Relaxed surfaces of Ba2AuAs (Fm-3m)

Miller indices refer to the conventional cell with roughly a = 8.2 Å. A slab's termination, or an adsorbate's site, needn't be the most stable one. Unless it was free, the lattice is the bulk crystal's, which may come from another functional.

A (111) slab (6 As, 6 Au and 12 Ba atoms), relaxed in r2SCAN:
24
Lattice="5.645 0 0 0 9.7774 0 0 0 29.6274" pbc="T T F"
Au 0 9.762 8.025
Ba 2.823 8.323 8.96
Ba 0 3.104 9.099
As 0 6.412 10.132
As 2.823 1.71 10.251
Ba 2.823 4.927 11.423
Ba 0 9.73 11.368
Au 2.823 8.164 12.413
Au 0 3.244 12.467
Ba 2.823 1.641 13.665
Ba 0 6.505 13.663
As 0 0 14.814
As 2.823 4.889 14.814
Ba 0 3.273 15.964
Ba 2.823 8.136 15.962
Au 2.823 1.614 17.214
Au 0 6.533 17.16
Ba 2.823 4.85 18.204
Ba 0 0.047 18.26
As 2.823 8.067 19.377
As 0 3.366 19.496
Ba 0 6.674 20.529
Ba 2.823 1.454 20.667
Au 0 0.015 21.602

A (111) slab (3 As, 3 Au and 6 Ba atoms), relaxed in r2SCAN with the first 4 atoms held:
12
Lattice="5.645 0 0 -2.8225 4.8887 0 0 0 28.4751" pbc="T T F"
Au 0 3.259 12.509
Ba 2.823 1.63 13.661
As 0 0 14.814
Ba 0 3.259 15.966
Au 0 0 8.026
Ba 0 3.259 8.814
As 2.823 1.63 10.371
Ba 0 0 11.276
Au 2.823 1.63 17.182
Ba 0 0 18.127
As 0 3.259 19.674
Ba 2.823 1.63 20.446

A (110) slab (6 As, 6 Au and 12 Ba atoms), relaxed in r2SCAN:
24
Lattice="5.645 0 0 0 7.9832 0 0 0 29.9125" pbc="T T F"
Ba 2.823 2.053 7.937
Ba 2.823 5.93 7.937
Au 0 0 7.962
As 0 3.992 8.041
As 2.823 0 10.64
Ba 0 1.98 10.738
Au 2.823 3.992 10.664
Ba 0 6.003 10.738
Ba 2.823 1.994 13.524
Ba 2.823 5.99 13.524
Au 0 0 13.584
As 0 3.992 13.579
As 2.823 0 16.333
Au 2.823 3.992 16.328
Ba 0 1.998 16.389
Ba 0 5.985 16.389
Au 0 0 19.248
Ba 2.823 2.011 19.175
Ba 2.823 5.972 19.175
As 0 3.992 19.272
As 2.823 0 21.871
Ba 0 1.939 21.975
Au 2.823 3.992 21.951
Ba 0 6.045 21.975

A (331) slab (14 As, 14 Au and 28 Ba atoms), relaxed in r2SCAN:
56
Lattice="11.29 0 0 2.8225 12.303 0 0 0 28.6204" pbc="T T F"
Au 11.29 0.007 7.953
Ba 5.54 10.562 8.452
Ba 11.394 10.559 8.453
As 8.467 8.718 8.882
As 2.825 8.546 8.953
Ba 5.662 6.669 9.238
Ba 11.272 6.661 9.235
Au 2.831 4.594 9.765
Au 8.461 4.581 9.758
Ba 11.306 2.458 10.069
Ba 5.633 2.539 10.222
As 8.387 0.634 10.741
As 2.903 0.618 10.753
Ba 2.817 11.048 11.192
Ba 8.472 10.971 11.307
Au 5.622 9.093 11.491
Au 11.314 9.087 11.495
Ba 2.825 7.125 11.997
Ba 8.466 7.141 11.961
As 11.271 5.162 12.324
As 5.665 5.156 12.356
Ba 2.797 3.267 12.922
Ba 8.492 3.252 12.916
Au 11.294 1.344 13.379
Au 5.642 1.357 13.397
Ba 5.645 11.676 13.94
Ba 11.291 11.68 13.941
As 2.82 9.747 14.269
As 8.47 9.679 14.351
Ba 5.645 7.75 14.681
Ba 11.289 7.746 14.68
Au 2.825 5.766 15.223
Au 8.464 5.779 15.241
Ba 5.67 3.856 15.699
Ba 11.266 3.871 15.704
As 2.803 1.967 16.265
As 8.487 1.961 16.297
Ba 8.465 12.301 16.624
Ba 2.824 12.284 16.66
Au 5.668 10.333 17.129
Au 11.267 10.339 17.126
Ba 2.818 8.455 17.314
Ba 8.473 8.378 17.428
As 5.565 6.505 17.867
As 11.37 6.489 17.879
Ba 2.834 4.584 18.398
Ba 8.452 4.665 18.551
Au 5.637 2.529 18.856
Au 11.297 2.542 18.862
Ba 2.806 0.453 19.383
Ba 8.485 0.462 19.385
As 2.823 10.708 19.739
As 8.465 10.88 19.668
Ba 5.75 8.863 20.168
Ba 11.186 8.866 20.167
Au 8.467 7.116 20.668

A (321) slab (10 As, 10 Au and 20 Ba atoms), relaxed in r2SCAN:
40
Lattice="9.7774 0 0 3.2591 12.1946 0 0 0 25.4012" pbc="T T F"
Au 7.827 5.077 7.519
Ba 9.692 1.659 7.903
Ba 6.121 8.047 7.893
As 4.556 10.838 8.248
Ba 4.998 3.967 8.981
Ba 11.312 10.169 8.976
As 6.705 1.085 9.148
Au 3.233 7.038 9.067
Ba 3.497 0.273 9.921
Ba 9.773 6.256 9.94
As 1.734 3.364 10.033
Au 8.227 9.317 10.012
Au 0.151 -0.001 10.875
As 6.497 6.173 10.885
Ba 4.791 9.143 11.271
Ba 8.241 2.922 11.38
Au 4.888 2.59 12.122
As 11.262 8.686 12.109
Ba 3.203 5.722 12.22
Ba 9.868 11.807 12.237
Ba 1.685 2.118 13.181
Ba 8.057 8.227 13.165
Au 9.778 5.249 13.28
As 6.664 11.348 13.292
Ba 6.425 4.917 14.021
Ba 3.357 10.891 14.13
As 8.17 1.666 14.516
Au 4.738 7.84 14.526
As 3.155 4.476 15.368
Au 9.698 10.717 15.389
Ba 4.893 1.583 15.461
Ba 11.169 7.566 15.48
Au 1.656 0.802 16.334
As 7.962 6.754 16.254
Ba 9.668 3.872 16.42
Ba 6.613 9.865 16.425
As 3.592 9.196 17.153
Ba 4.974 6.18 17.498
Ba 11.805 11.987 17.508
Au 6.839 2.762 17.882
